Relaxed structures from a DFT study of Al(CH3CH(CH2)CH3)(acac) adsorbed on Al/Ni-terminated NiAl(110)

They can include metastable forms and reference structures, such as a clean host or a free molecule. Learned potentials proposed many of the starting structures, and made any amorphous part.

A slab (Al57C9H16Ni56O2), relaxed in rev-vdW-DF2 with the first 56 atoms held:
140
Lattice="14.112 0 0 -4.704 11.6418 0 0 0 25" pbc="T T F"
Ni 0 0 6
Ni 7.056 0 6
Al 4.704 0.832 6
Al 11.76 0.832 6
Ni 2.352 1.663 6
Ni 9.408 1.663 6
Al 0 2.495 6
Al 7.056 2.495 6
Ni 4.704 3.326 6
Ni 11.76 3.326 6
Al 2.352 4.158 6
Al 9.408 4.158 6
Ni 0 4.989 6
Ni 7.056 4.989 6
Al -2.352 5.821 6
Al 4.704 5.821 6
Ni 2.352 6.652 6
Ni 9.408 6.652 6
Al 0 7.484 6
Al 7.056 7.484 6
Ni -2.352 8.316 6
Ni 4.704 8.316 6
Al 2.352 9.147 6
Al 9.408 9.147 6
Ni 0 9.979 6
Ni 7.056 9.979 6
Al -2.352 10.81 6
Al 4.704 10.81 6
Ni 3.528 0 8.037
Ni 10.584 0 8.037
Al 1.176 0.832 8.037
Al 8.232 0.832 8.037
Ni 5.88 1.663 8.037
Ni 12.936 1.663 8.037
Al 3.528 2.495 8.037
Al 10.584 2.495 8.037
Ni 1.176 3.326 8.037
Ni 8.232 3.326 8.037
Al -1.176 4.158 8.037
Al 5.88 4.158 8.037
Ni 3.528 4.989 8.037
Ni 10.584 4.989 8.037
Al 1.176 5.821 8.037
Al 8.232 5.821 8.037
Ni -1.176 6.652 8.037
Ni 5.88 6.652 8.037
Al 3.528 7.484 8.037
Al 10.584 7.484 8.037
Ni 1.176 8.316 8.037
Ni 8.232 8.316 8.037
Al -1.176 9.147 8.037
Al 5.88 9.147 8.037
Ni -3.528 9.979 8.037
Ni 3.528 9.979 8.037
Al 1.176 10.81 8.037
Al 8.232 10.81 8.037
Ni 7.056 0 10.044
Ni 2.352 1.665 10.039
Ni 9.407 1.664 10.043
Ni 4.703 3.325 10.043
Ni 11.759 3.327 10.043
Ni -0.002 4.991 10.043
Ni 7.054 4.995 10.044
Ni 2.349 6.652 10.039
Ni 9.395 6.666 10.048
Ni 4.709 8.315 10.043
Ni 0.003 9.981 10.036
Ni 7.064 9.966 10.049
Ni -4.701 11.638 10.047
Al 4.706 0.834 10.073
Al 11.761 0.831 10.071
Al -0.001 2.494 10.076
Al 7.056 2.497 10.076
Al 2.35 4.158 10.074
Al 9.406 4.159 10.071
Al 4.699 5.818 10.069
Al 11.756 5.821 10.07
Al -0.002 7.485 10.073
Al 7.055 7.485 10.073
Ni -2.357 8.32 10.051
Al 2.352 9.148 10.07
Al 9.409 9.15 10.088
Al -2.351 10.812 10.079
Al 4.705 10.813 10.07
Ni 3.536 0.006 11.998
Ni 10.577 0.01 11.992
Ni 5.88 1.664 12.002
Ni 12.936 1.659 12.002
Ni 1.176 3.333 12
Ni 8.23 3.333 12.006
Ni 3.523 4.987 12.002
Ni 10.585 4.98 11.992
Ni 5.871 6.646 11.989
Ni -1.183 6.654 11.997
Ni 1.181 8.316 11.995
Ni -3.507 9.984 12.023
Ni 3.527 9.979 11.997
Ni 8.206 8.312 12.076
Al 1.18 0.845 12.188
Al 8.23 0.834 12.199
Al 3.527 2.496 12.202
Al 10.583 2.495 12.202
Al -1.177 4.157 12.197
Al 5.875 4.157 12.185
Al 1.172 5.825 12.198
Al 8.241 5.821 12.186
Al 3.523 7.479 12.167
Al 10.571 7.47 12.171
Al -1.154 9.148 12.177
Al 5.87 9.161 12.19
Al 1.177 10.811 12.2
Al 8.22 10.812 12.174
H -3.464 9.835 14.192
Al 7.954 8.295 14.479
H 3.6 8.669 14.982
H 7.645 3.933 15.054
O 6.219 8.596 15.069
O 8.051 6.581 15.172
H 10.887 7.556 15.219
C -3.602 9.716 15.305
H 8.51 10.551 15.428
H -1.762 8.539 15.47
H 1.18 0.235 15.596
C 5.412 7.724 15.584
C 9.015 9.572 15.565
C 7.071 5.885 15.658
C -2.834 8.461 15.716
H -1.932 11.081 15.667
C 5.778 6.395 15.847
C 4.039 8.224 15.893
C -2.996 10.971 15.934
C 7.398 4.467 15.992
H 5.021 5.729 16.258
H 3.379 7.437 16.274
H 6.571 3.949 16.492
H 8.303 4.433 16.617
H 4.11 9.039 16.63
H 8.843 9.292 16.624
H -2.921 8.298 16.803
H -3.072 10.929 17.034

A slab (Al57C9H16Ni56O2), relaxed in rev-vdW-DF2 with the first 56 atoms held:
140
Lattice="14.112 0 0 -4.704 11.6418 0 0 0 25" pbc="T T F"
Ni 0 0 6
Ni 7.056 0 6
Al 4.704 0.832 6
Al 11.76 0.832 6
Ni 2.352 1.663 6
Ni 9.408 1.663 6
Al 0 2.495 6
Al 7.056 2.495 6
Ni 4.704 3.326 6
Ni 11.76 3.326 6
Al 2.352 4.158 6
Al 9.408 4.158 6
Ni 0 4.989 6
Ni 7.056 4.989 6
Al -2.352 5.821 6
Al 4.704 5.821 6
Ni 2.352 6.652 6
Ni 9.408 6.652 6
Al 0 7.484 6
Al 7.056 7.484 6
Ni -2.352 8.316 6
Ni 4.704 8.316 6
Al 2.352 9.147 6
Al 9.408 9.147 6
Ni 0 9.979 6
Ni 7.056 9.979 6
Al -2.352 10.81 6
Al 4.704 10.81 6
Ni 3.528 0 8.037
Ni 10.584 0 8.037
Al 1.176 0.832 8.037
Al 8.232 0.832 8.037
Ni 5.88 1.663 8.037
Ni 12.936 1.663 8.037
Al 3.528 2.495 8.037
Al 10.584 2.495 8.037
Ni 1.176 3.326 8.037
Ni 8.232 3.326 8.037
Al -1.176 4.158 8.037
Al 5.88 4.158 8.037
Ni 3.528 4.989 8.037
Ni 10.584 4.989 8.037
Al 1.176 5.821 8.037
Al 8.232 5.821 8.037
Ni -1.176 6.652 8.037
Ni 5.88 6.652 8.037
Al 3.528 7.484 8.037
Al 10.584 7.484 8.037
Ni 1.176 8.316 8.037
Ni 8.232 8.316 8.037
Al -1.176 9.147 8.037
Al 5.88 9.147 8.037
Ni -3.528 9.979 8.037
Ni 3.528 9.979 8.037
Al 1.176 10.81 8.037
Al 8.232 10.81 8.037
Ni 7.058 0.002 10.04
Ni 2.349 1.664 10.044
Ni 9.407 1.665 10.044
Ni 11.759 3.327 10.043
Ni 0 4.986 10.047
Ni 7.056 4.993 10.045
Ni 2.355 6.646 10.041
Ni 9.408 6.651 10.044
Ni -2.353 8.313 10.043
Ni 4.709 8.315 10.045
Ni 0.002 9.978 10.042
Ni 7.057 9.98 10.041
Ni -4.704 11.64 10.043
Al 4.705 0.835 10.073
Al 11.759 0.832 10.076
Al -0.004 2.491 10.073
Al 7.054 2.498 10.07
Ni 4.691 3.346 10.062
Al 2.349 4.159 10.072
Al 9.407 4.158 10.076
Al 4.704 5.824 10.075
Al 11.758 5.819 10.073
Al -0.001 7.486 10.07
Al 7.061 7.486 10.072
Al 2.353 9.15 10.069
Al 9.409 9.147 10.076
Al -2.353 10.809 10.073
Al 4.706 10.812 10.073
Ni 3.526 -0.001 11.994
Ni 10.583 0.001 12.001
Ni 5.886 1.666 11.992
Ni 12.934 1.662 12.003
Ni 1.171 3.317 11.994
Ni 8.228 3.325 12.001
Ni 10.585 4.99 11.999
Ni -1.178 6.652 11.998
Ni 5.895 6.655 11.994
Ni 1.175 8.324 11.991
Ni 8.234 8.316 12.002
Ni -3.526 9.978 12.001
Ni 3.531 9.98 11.999
Ni 3.515 5.001 12.063
Al 1.174 0.828 12.198
Al 8.231 0.831 12.198
Al 3.529 2.496 12.177
Al 10.583 2.496 12.199
Al -1.181 4.154 12.195
Al 5.88 4.16 12.188
Al 1.167 5.825 12.175
Al 8.236 5.82 12.203
Al 3.529 7.492 12.161
Al 10.584 7.484 12.196
Al -1.174 9.148 12.196
Al 5.887 9.151 12.19
Al 1.177 10.814 12.199
Al 8.232 10.81 12.199
Al 3.253 5.365 14.44
H 3.904 2.307 14.477
H -1.048 6.561 14.811
O 1.471 5.608 14.935
H 3.811 9.807 14.865
O 3.75 7.077 14.979
H 1.621 2.899 15.302
C 0.937 6.637 15.525
C 3.778 2.601 15.55
H 5.219 4.229 15.553
C 3.014 7.98 15.555
C 4.128 4.086 15.675
H 2.079 1.252 15.799
C -0.525 6.533 15.79
C 1.653 7.799 15.839
C 3.692 9.277 15.833
C 2.323 2.319 15.924
H 5.781 1.862 16
H 4.5 0.633 16.167
H -0.76 5.559 16.243
H 4.704 9.104 16.225
C 4.741 1.697 16.324
H 1.118 8.617 16.317
H -0.901 7.35 16.416
H 3.116 9.917 16.512
H 3.891 4.433 16.703
H 2.139 2.588 16.977
H 4.684 1.906 17.405

A slab (Al57C9H16Ni56O2), relaxed in rev-vdW-DF2 with the first 56 atoms held:
140
Lattice="14.112 0 0 -4.704 11.6418 0 0 0 25" pbc="T T F"
Ni 0 0 6
Ni 7.056 0 6
Al 4.704 0.832 6
Al 11.76 0.832 6
Ni 2.352 1.663 6
Ni 9.408 1.663 6
Al 0 2.495 6
Al 7.056 2.495 6
Ni 4.704 3.326 6
Ni 11.76 3.326 6
Al 2.352 4.158 6
Al 9.408 4.158 6
Ni 0 4.989 6
Ni 7.056 4.989 6
Al -2.352 5.821 6
Al 4.704 5.821 6
Ni 2.352 6.652 6
Ni 9.408 6.652 6
Al 0 7.484 6
Al 7.056 7.484 6
Ni -2.352 8.316 6
Ni 4.704 8.316 6
Al 2.352 9.147 6
Al 9.408 9.147 6
Ni 0 9.979 6
Ni 7.056 9.979 6
Al -2.352 10.81 6
Al 4.704 10.81 6
Ni 3.528 0 8.037
Ni 10.584 0 8.037
Al 1.176 0.832 8.037
Al 8.232 0.832 8.037
Ni 5.88 1.663 8.037
Ni 12.936 1.663 8.037
Al 3.528 2.495 8.037
Al 10.584 2.495 8.037
Ni 1.176 3.326 8.037
Ni 8.232 3.326 8.037
Al -1.176 4.158 8.037
Al 5.88 4.158 8.037
Ni 3.528 4.989 8.037
Ni 10.584 4.989 8.037
Al 1.176 5.821 8.037
Al 8.232 5.821 8.037
Ni -1.176 6.652 8.037
Ni 5.88 6.652 8.037
Al 3.528 7.484 8.037
Al 10.584 7.484 8.037
Ni 1.176 8.316 8.037
Ni 8.232 8.316 8.037
Al -1.176 9.147 8.037
Al 5.88 9.147 8.037
Ni -3.528 9.979 8.037
Ni 3.528 9.979 8.037
Al 1.176 10.81 8.037
Al 8.232 10.81 8.037
Ni 0.002 0.003 10.039
Ni 7.056 -0.001 10.042
Ni 2.35 1.66 10.037
Ni 9.409 1.663 10.042
Ni 4.7 3.331 10.049
Ni 11.76 3.328 10.044
Ni -0.002 4.989 10.04
Ni 7.048 5.004 10.046
Ni 2.354 6.648 10.049
Ni 9.407 6.654 10.043
Ni -2.352 8.314 10.044
Ni 4.715 8.303 10.05
Ni 0.001 9.976 10.044
Ni 7.057 9.973 10.045
Al 4.704 0.831 10.075
Al 11.76 0.832 10.073
Al -0.002 2.495 10.073
Al 7.055 2.496 10.069
Al 2.35 4.157 10.08
Al 9.408 4.157 10.069
Al -2.353 5.821 10.075
Al 4.702 5.819 10.089
Al 0 7.483 10.076
Al 7.056 7.485 10.07
Al 2.354 9.146 10.071
Al 9.413 9.149 10.07
Al -2.351 10.808 10.074
Al 4.705 10.81 10.071
Ni 10.587 0.001 12
Ni 5.88 1.669 11.998
Ni 12.936 1.665 12
Ni 1.168 3.32 11.999
Ni 8.238 3.318 11.989
Ni 3.512 4.979 12.025
Ni 10.579 4.991 12.004
Ni -1.183 6.652 12.001
Ni 1.181 8.315 12.002
Ni 8.241 8.316 11.988
Ni -3.525 9.978 12.002
Ni 3.523 9.989 11.994
Ni -1.177 11.633 11.999
Ni 5.9 6.677 12.074
Al 1.176 0.83 12.2
Al 8.232 0.833 12.201
Al 3.521 2.477 12.179
Al 10.585 2.495 12.198
Al -1.179 4.159 12.201
Al 5.894 4.164 12.169
Al 1.159 5.821 12.189
Al 8.23 5.807 12.176
Al 3.533 7.498 12.175
Al 10.584 7.486 12.194
Al -1.174 9.143 12.2
Al 5.872 9.162 12.186
Al 1.176 10.813 12.197
Al 8.238 10.814 12.168
H 3.616 4.968 14.197
Al 6.094 6.842 14.479
H 10.194 5.243 14.963
O 7.611 5.989 15.117
O 6.581 8.506 15.135
H 7.64 10.901 15.097
H 5.603 3.851 15.243
C 3.773 5.06 15.31
H 3.798 7.229 15.422
H 4.115 2.907 15.5
H 1.758 5.851 15.579
C 4.497 6.379 15.562
C 8.665 6.549 15.627
C 7.726 8.841 15.634
C 4.616 3.86 15.737
H 1.856 4.073 15.674
C 2.377 5.01 15.932
C 9.798 5.625 15.924
C 8.769 7.928 15.858
C 7.877 10.286 15.982
H 9.7 8.307 16.275
H 8.882 10.531 16.343
H 9.429 4.751 16.48
H 10.609 6.115 16.474
H 4.821 6.431 16.622
H 7.132 10.551 16.749
H 4.796 3.886 16.826
H 2.439 5.078 17.031

A slab (Al57C9H16Ni56O2), relaxed in rev-vdW-DF2 with the first 56 atoms held:
140
Lattice="14.112 0 0 -4.704 11.6418 0 0 0 25" pbc="T T F"
Ni 0 0 6
Ni 7.056 0 6
Al 4.704 0.832 6
Al 11.76 0.832 6
Ni 2.352 1.663 6
Ni 9.408 1.663 6
Al 0 2.495 6
Al 7.056 2.495 6
Ni 4.704 3.326 6
Ni 11.76 3.326 6
Al 2.352 4.158 6
Al 9.408 4.158 6
Ni 0 4.989 6
Ni 7.056 4.989 6
Al -2.352 5.821 6
Al 4.704 5.821 6
Ni 2.352 6.652 6
Ni 9.408 6.652 6
Al 0 7.484 6
Al 7.056 7.484 6
Ni -2.352 8.316 6
Ni 4.704 8.316 6
Al 2.352 9.147 6
Al 9.408 9.147 6
Ni 0 9.979 6
Ni 7.056 9.979 6
Al -2.352 10.81 6
Al 4.704 10.81 6
Ni 3.528 0 8.037
Ni 10.584 0 8.037
Al 1.176 0.832 8.037
Al 8.232 0.832 8.037
Ni 5.88 1.663 8.037
Ni 12.936 1.663 8.037
Al 3.528 2.495 8.037
Al 10.584 2.495 8.037
Ni 1.176 3.326 8.037
Ni 8.232 3.326 8.037
Al -1.176 4.158 8.037
Al 5.88 4.158 8.037
Ni 3.528 4.989 8.037
Ni 10.584 4.989 8.037
Al 1.176 5.821 8.037
Al 8.232 5.821 8.037
Ni -1.176 6.652 8.037
Ni 5.88 6.652 8.037
Al 3.528 7.484 8.037
Al 10.584 7.484 8.037
Ni 1.176 8.316 8.037
Ni 8.232 8.316 8.037
Al -1.176 9.147 8.037
Al 5.88 9.147 8.037
Ni -3.528 9.979 8.037
Ni 3.528 9.979 8.037
Al 1.176 10.81 8.037
Al 8.232 10.81 8.037
Ni 7.056 0.003 10.045
Ni 9.406 1.663 10.044
Ni 4.709 3.334 10.04
Ni 11.757 3.323 10.043
Ni 7.058 4.991 10.044
Ni 2.356 6.654 10.046
Ni 9.406 6.651 10.042
Ni -2.354 8.313 10.039
Ni 4.702 8.317 10.043
Ni 0.001 9.982 10.041
Ni 7.054 9.977 10.039
Ni 0.006 0.008 10.065
Al 4.706 0.834 10.063
Al 11.755 0.827 10.069
Ni 2.331 1.661 10.062
Al -0.003 2.49 10.068
Al 7.058 2.497 10.074
Al 2.36 4.161 10.062
Al 9.406 4.157 10.073
Ni 0.017 4.972 10.059
Al -2.349 5.82 10.073
Al 4.708 5.827 10.073
Al 0.002 7.483 10.071
Al 7.055 7.484 10.076
Al 2.351 9.148 10.077
Al 9.404 9.146 10.069
Al -2.355 10.809 10.07
Al 4.701 10.81 10.075
Ni 10.578 0.001 12
Ni 5.881 1.665 11.998
Ni 12.927 1.664 11.983
Ni 1.177 3.332 12.028
Ni 8.232 3.329 12.002
Ni 3.534 5.003 11.993
Ni 10.582 4.988 11.995
Ni -1.174 6.659 11.994
Ni 5.881 6.655 12.004
Ni 1.174 8.315 12.002
Ni 8.233 8.314 11.999
Ni -3.531 9.975 11.992
Ni 3.525 9.981 12.002
Ni -1.174 11.64 11.977
Al 3.538 2.494 12.131
Al 8.23 0.833 12.199
Al 10.578 2.494 12.194
Al -1.175 4.161 12.178
Al 5.884 4.162 12.194
Al 1.173 5.826 12.186
Al 8.232 5.822 12.2
Al 3.529 7.49 12.202
Al 10.586 7.481 12.192
Al 5.879 9.149 12.198
Al -1.176 9.15 12.191
Al 1.172 10.812 12.198
Al 8.217 10.805 12.178
Al 1.167 0.814 12.325
Al 1.407 2.987 14.359
O 1.199 1.094 14.499
H -1.396 4.295 14.585
H -3.428 10.078 14.57
O 3.156 2.903 15.013
H 12.743 1.868 15.148
H 5.753 2.043 15.087
C 1.872 0.31 15.335
C -3.421 10.611 15.549
C 3.726 1.926 15.632
C -1.135 3.994 15.629
C 0.392 3.959 15.749
H 11.264 2.641 15.76
H 0.793 4.992 15.752
H 9.636 10.701 15.849
C 3.088 0.69 15.883
C 12.361 2.615 15.864
C 5.15 2.14 16.014
H -1.371 6.051 16.311
H -2.862 10.016 16.281
H 5.3 3.162 16.386
H 11.244 5.086 16.391
C -1.776 5.051 16.531
H -1.088 11.603 16.496
H 5.509 1.402 16.74
H 0.673 3.528 16.732
H 12.596 2.26 16.883
H -1.573 4.828 17.592
